Relaxed point defects in SrNdAlGeO6 (C2/c)

Each is one defect in a periodic cell, named by the atoms that it adds and removes. Nearby atoms may have rearranged, and its site needn't be the most stable one. Unless it was free, the lattice is the bulk crystal's, which may come from another functional.

One interstitial Ru atom (Al8Ge8Nd8O48RuSr8, charge +2, atomic moments summing to 1.9 μB), loosely relaxed in r2SCAN:
81
Lattice="7.5534 0 7.5222 7.5557 0 -7.5219 0.0012 7.6175 -7.522" pbc="T T T"
O 7.535 5.786 -11.443
Al 9.411 5.673 -11.26
O 5.685 7.611 -11.294
O 9.343 7.609 -11.215
Sr 7.562 3.783 -9.413
O 9.273 5.705 -9.409
O 5.856 5.755 -9.4
Sr 3.77 7.59 -9.383
Nd 7.579 7.57 -9.417
Sr 11.323 7.597 -9.421
O 7.54 1.851 -7.724
O 3.764 5.63 -7.669
O 11.346 5.617 -7.721
Al 5.678 5.625 -7.585
Ge 9.481 5.679 -7.565
O 1.76 7.608 -7.576
Ge 5.677 1.913 -7.539
Al 9.399 1.938 -7.542
O 5.641 3.803 -7.545
O 9.485 3.81 -7.495
O 7.583 5.819 -7.359
Nd 7.443 0.009 -5.639
O 5.831 1.88 -5.646
O 9.166 1.875 -5.642
Nd 3.743 3.803 -5.645
Sr 7.548 3.836 -5.646
Nd 11.347 3.84 -5.636
O 1.988 5.6 -5.639
O 5.49 5.589 -5.63
O 9.675 5.713 -5.643
O 13.041 5.685 -5.639
Ru 5.676 7.605 -5.639
Nd 8.21 7.605 -5.647
O 11.301 1.995 -3.961
O 3.798 2.022 -3.893
O 7.557 5.842 -3.923
Al 5.674 1.904 -3.751
O 9.443 3.813 -3.796
Ge 13.218 5.703 -3.752
Ge 1.926 1.933 -3.719
Ge 9.401 1.934 -3.745
Al 13.221 1.984 -3.714
O 1.894 3.803 -3.732
O 5.684 3.783 -3.728
O 13.215 3.812 -3.737
Ge 5.681 5.609 -3.688
Al 9.483 5.671 -3.718
O 7.539 1.822 -3.557
O 3.786 5.597 -3.603
O 11.347 5.594 -3.565
O 2.067 1.947 -1.866
O 5.484 1.913 -1.88
O 13.05 1.92 -1.895
O 9.623 1.964 -1.893
Nd 3.752 3.765 -1.888
Sr 7.572 3.782 -1.872
Nd 11.323 3.768 -1.879
O 9.264 5.716 -1.883
O 5.866 5.763 -1.872
Nd 7.58 7.581 -1.868
O 9.522 0.008 -0.074
O 7.558 1.794 -0.14
Al 9.483 1.94 -0.05
Ge 5.665 1.997 -0.061
O 5.644 0.004 -0.039
O 13.27 0.005 0.005
O 5.63 3.83 -0.033
O 9.479 3.804 -0.03
Al 5.665 5.712 -0.005
Ge 9.411 5.68 -0.022
O 11.359 2 0.128
O 3.767 1.98 0.189
O 7.539 5.765 0.163
Sr 3.154 0.042 1.881
Sr 11.442 0.045 1.877
O 5.8 2.014 1.869
O 9.416 1.978 1.877
Sr 7.568 3.84 1.882
O 5.6 0 3.798
O 9.549 0.004 3.814
O 7.579 1.766 3.886

One interstitial Ru atom (Al8Ge8Nd8O48RuSr8, charge +4), loosely relaxed in r2SCAN:
81
Lattice="7.5534 0 7.5222 7.5557 0 -7.5219 0.0012 7.6175 -7.522" pbc="T T T"
O 7.643 5.776 -11.575
Ge 5.73 5.697 -11.306
O 5.757 7.604 -11.29
Al 9.429 5.707 -11.156
O 6.007 5.679 -9.468
Sr 7.615 3.732 -9.396
Nd 7.575 7.598 -9.416
O 9.251 5.628 -9.339
O 3.741 5.593 -8.074
O 1.976 7.576 -7.762
O 5.634 7.607 -7.763
O 7.614 1.795 -7.655
Al 5.826 5.594 -7.674
O 11.335 5.697 -7.671
Ge 5.699 1.903 -7.502
O 5.657 3.804 -7.469
Ge 9.463 5.705 -7.479
Al 13.208 5.718 -7.475
O 9.376 7.615 -7.542
O 9.648 3.743 -7.42
O 7.578 5.755 -7.281
Ru 3.835 7.172 -7.004
O 5.143 5.995 -5.96
O 2.412 6.004 -5.912
Nd 3.79 3.796 -5.675
Nd 7.523 0.042 -5.604
O 9.315 1.747 -5.582
O 5.843 1.868 -5.646
Sr 7.589 3.769 -5.647
O 9.628 5.725 -5.627
O 13.037 5.709 -5.632
Nd 11.334 3.932 -5.545
O 7.451 5.767 -4.095
O 3.785 1.953 -3.984
O 1.997 3.876 -3.91
O 5.565 3.891 -3.913
Ge 1.912 1.941 -3.788
Al 5.651 1.935 -3.783
O 11.333 2.204 -3.752
O 9.381 3.827 -3.812
O 13.279 3.824 -3.793
Al 9.382 5.698 -3.781
Ge 9.343 1.986 -3.703
Al 13.329 1.995 -3.714
O 7.499 1.871 -3.581
O 11.341 5.573 -3.604
Ge 5.68 5.713 -3.613
O 9.328 0.017 -3.549
O 3.786 5.735 -3.476
Sr 3.782 0.042 -2.238
O 9.062 5.67 -1.957
O 2.123 2.041 -1.903
O 5.43 2.047 -1.889
Sr 7.502 3.721 -1.879
Nd 11.351 3.705 -1.931
Nd 3.772 3.858 -1.869
O 9.556 2 -1.847
O 13.128 1.974 -1.85
O 5.888 5.638 -1.804
Sr 11.329 0.043 -1.655
O 7.516 1.802 -0.146
Ge 9.3 5.612 -0.147
O 13.286 0.009 -0.006
Al 1.892 1.893 0.013
Ge 5.681 1.909 0.004
Al 9.424 1.904 0.017
O 11.34 1.985 0.136
O 5.454 3.742 0.099
O 9.455 3.807 0.073
O 3.783 1.508 0.251
O 7.538 5.781 0.267
Nd 7.602 0.037 1.897
Sr 11.334 0.022 1.854
O 5.803 1.753 1.913
O 9.276 1.86 1.872
Sr 7.524 3.776 1.891
Sr 3.776 0.194 2.821
O 9.351 0.001 3.771
O 5.777 0.006 3.938
O 7.605 1.885 3.924
Nd 7.536 0.021 5.634

One interstitial Ru atom (Al8Ge8Nd8O48RuSr8), loosely relaxed in r2SCAN:
81
Lattice="7.5534 0 7.5222 7.5557 0 -7.5219 0.0012 7.6175 -7.522" pbc="T T T"
O 7.557 5.697 -11.325
O 5.649 7.61 -11.203
O 9.441 7.616 -11.152
Sr 7.549 3.785 -9.424
O 5.828 5.742 -9.379
O 9.288 5.678 -9.379
Sr 3.76 7.592 -9.413
Sr 11.351 7.598 -9.399
Nd 7.543 7.551 -9.312
O 3.784 5.619 -7.697
O 11.339 5.625 -7.695
O 7.543 2.079 -7.641
O 9.388 7.613 -7.556
Ge 5.643 1.925 -7.511
Al 9.45 1.908 -7.509
O 5.584 3.811 -7.549
O 9.52 3.803 -7.485
Al 5.648 5.694 -7.516
Ge 9.463 5.693 -7.516
O 2.083 7.603 -7.543
O 7.556 5.784 -7.35
Nd 3.771 3.829 -5.668
Sr 7.554 3.794 -5.659
Nd 11.35 3.835 -5.671
O 5.452 5.63 -5.658
O 9.654 5.695 -5.657
O 9.282 1.845 -5.595
O 5.813 1.909 -5.606
O 2.037 5.718 -5.627
O 13.075 5.67 -5.622
Nd 7.558 0.053 -5.108
O 7.554 5.76 -4.023
O 3.774 1.989 -3.934
O 11.337 1.981 -3.936
Ge 1.913 1.93 -3.793
Al 13.19 1.937 -3.794
O 1.953 3.807 -3.797
O 9.482 3.809 -3.799
Ge 5.633 5.678 -3.802
Al 9.479 5.675 -3.799
Al 5.63 1.941 -3.725
Ge 9.476 1.938 -3.723
O 5.627 3.807 -3.725
O 13.156 3.809 -3.729
Al 1.918 5.679 -3.732
Ge 13.196 5.685 -3.733
O 3.771 5.635 -3.591
O 11.334 5.626 -3.593
O 7.555 1.856 -3.499
Nd 7.549 7.565 -2.416
O 2.034 1.946 -1.903
O 5.454 1.92 -1.868
O 13.07 1.897 -1.899
O 9.659 1.986 -1.867
Nd 3.758 3.781 -1.854
Sr 7.554 3.822 -1.866
Nd 11.338 3.788 -1.857
O 9.298 5.706 -1.918
O 5.825 5.771 -1.93
O 7.552 1.832 -0.176
O 5.72 0.003 0.031
O 13.03 0.013 0.018
Ge 5.646 1.923 -0.009
Al 9.461 1.922 -0.009
O 5.586 3.812 -0.04
O 9.528 3.804 0.024
Al 5.66 5.706 -0.016
Ge 9.465 5.691 -0.014
Ru 7.555 7.613 -0.001
O 7.565 5.527 0.113
O 3.77 1.992 0.172
O 11.325 1.995 0.174
Nd 7.565 0.064 1.787
Sr 3.758 0.017 1.874
Sr 11.349 0.023 1.887
O 5.822 1.937 1.854
O 9.281 1.872 1.854
Sr 7.56 3.829 1.9
O 5.667 0 3.627
O 9.459 0.005 3.678
O 7.552 1.919 3.801

One interstitial Ru atom (Al8Ge8Nd8O48RuSr8, charge +1, atomic moments summing to 1 μB), loosely relaxed in r2SCAN:
81
Lattice="7.5534 0 7.5222 7.5557 0 -7.5219 0.0012 7.6175 -7.522" pbc="T T T"
O 7.555 5.699 -11.328
O 5.658 7.61 -11.201
O 9.434 7.614 -11.154
Sr 7.551 3.788 -9.427
O 5.827 5.738 -9.379
O 9.287 5.677 -9.379
Sr 3.763 7.598 -9.415
Sr 11.351 7.599 -9.408
Nd 7.547 7.546 -9.291
O 7.556 2.018 -7.66
O 3.786 5.63 -7.704
O 11.334 5.629 -7.699
O 9.392 7.613 -7.552
Ge 5.615 1.954 -7.508
Al 9.49 1.952 -7.507
O 5.598 3.812 -7.546
O 9.51 3.806 -7.489
Al 5.653 5.7 -7.515
Ge 9.458 5.696 -7.516
O 2.016 7.616 -7.55
O 7.556 5.783 -7.348
Sr 7.556 3.798 -5.651
O 5.45 5.629 -5.659
O 9.655 5.688 -5.658
O 9.278 1.848 -5.599
O 5.825 1.898 -5.616
Nd 3.768 3.83 -5.643
Nd 11.35 3.835 -5.648
O 2.036 5.717 -5.639
O 13.071 5.669 -5.621
Nd 7.57 0.055 -5.084
O 7.555 5.766 -4.022
O 3.777 1.985 -3.939
O 11.338 1.983 -3.933
Ge 1.917 1.934 -3.798
Al 13.19 1.935 -3.796
O 1.956 3.809 -3.797
O 9.484 3.808 -3.791
Ge 5.631 5.679 -3.803
Al 9.48 5.673 -3.803
Al 5.628 1.942 -3.722
Ge 9.478 1.936 -3.721
O 5.625 3.807 -3.734
O 13.153 3.806 -3.728
Al 1.918 5.68 -3.729
Ge 13.192 5.681 -3.727
O 3.77 5.633 -3.593
O 11.331 5.63 -3.587
O 7.554 1.85 -3.502
Nd 7.538 7.561 -2.438
O 2.038 1.946 -1.904
O 5.453 1.927 -1.867
O 13.073 1.898 -1.886
O 9.659 1.986 -1.866
Nd 3.759 3.781 -1.877
Sr 7.552 3.817 -1.874
Nd 11.341 3.785 -1.882
O 9.284 5.718 -1.909
O 5.83 5.768 -1.926
O 7.553 1.832 -0.177
O 5.717 0.003 0.026
O 13.093 -0.001 0.025
Ge 5.65 1.919 -0.009
Al 9.456 1.916 -0.011
O 5.598 3.809 -0.037
O 9.511 3.803 0.021
Al 5.619 5.663 -0.019
Ge 9.493 5.661 -0.017
Ru 7.554 7.616 -0.003
O 7.553 5.596 0.134
O 3.775 1.986 0.175
O 11.323 1.986 0.179
Nd 7.562 0.07 1.764
Sr 3.758 0.017 1.884
Sr 11.346 0.017 1.889
O 5.822 1.939 1.853
O 9.281 1.878 1.854
Sr 7.558 3.827 1.902
O 5.675 0.001 3.629
O 9.45 0.005 3.676
O 7.554 1.916 3.803

One interstitial Ru atom (Al8Ge8Nd8O48RuSr8, charge +3, atomic moments summing to 2.8 μB), loosely relaxed in r2SCAN:
81
Lattice="7.5534 0 7.5222 7.5557 0 -7.5219 0.0012 7.6175 -7.522" pbc="T T T"
O 7.578 5.767 -11.465
O 5.768 7.608 -11.392
Al 9.42 5.674 -11.248
Sr 7.554 3.796 -9.406
O 9.253 5.683 -9.38
O 5.846 5.793 -9.413
Nd 7.581 7.579 -9.417
Sr 11.335 7.616 -9.276
O 7.559 1.846 -7.7
O 3.783 5.718 -7.746
O 11.332 5.658 -7.678
Ge 5.673 1.904 -7.511
Al 9.355 1.999 -7.51
O 5.587 3.809 -7.543
O 9.526 3.806 -7.482
Al 5.759 5.616 -7.515
Ge 9.443 5.709 -7.516
Al 13.22 5.719 -7.513
O 5.704 7.612 -7.484
O 9.379 7.609 -7.535
O 7.556 5.771 -7.329
O 2.106 5.729 -5.654
Sr 11.336 7.614 -5.748
Nd 7.536 0.034 -5.61
O 9.266 1.822 -5.614
O 5.865 1.932 -5.647
Nd 3.799 3.805 -5.622
Sr 7.562 3.821 -5.619
Nd 11.331 3.884 -5.594
O 13.055 5.645 -5.644
O 5.454 5.69 -5.624
O 9.603 5.695 -5.648
Sr 3.775 7.6 -4.948
O 3.781 1.957 -3.998
O 7.546 5.745 -3.935
Al 5.698 1.939 -3.778
O 11.339 2.081 -3.837
O 1.96 3.808 -3.784
O 9.43 3.809 -3.774
Al 9.396 5.668 -3.779
Ge 13.268 5.674 -3.781
O 9.316 7.608 -3.823
Ge 9.403 1.941 -3.724
Al 13.275 1.946 -3.726
O 5.602 3.805 -3.719
O 13.24 3.806 -3.731
O 11.332 5.532 -3.671
Ge 5.695 5.679 -3.725
O 9.351 0.007 -3.635
O 7.54 1.848 -3.559
O 3.781 5.657 -3.507
Sr 3.786 0.011 -2.561
O 2.109 1.923 -1.879
O 13.063 1.921 -1.857
O 9.62 1.971 -1.861
Nd 11.34 3.731 -1.909
Nd 3.764 3.807 -1.882
Sr 7.559 3.797 -1.9
O 5.874 5.736 -1.857
O 9.269 5.751 -1.862
Nd 7.521 7.603 -1.9
O 5.454 1.884 -1.849
O 7.574 1.836 -0.188
O 1.857 0.003 -0.019
Ru 3.78 0.003 0.011
O 13.291 0.004 0.03
Al 9.452 1.894 0.009
Ge 5.773 2.008 0.007
O 5.582 3.82 -0.006
O 9.538 3.795 0.025
Ge 9.346 5.607 0.012
O 3.779 1.905 0.244
O 11.338 1.952 0.179
O 7.544 5.779 0.204
Nd 7.593 0.01 1.919
O 5.851 1.863 1.88
O 9.24 1.879 1.876
Sr 7.558 3.818 1.919
Ge 9.42 1.934 3.744
O 5.797 0.006 3.841
O 7.569 1.87 3.957
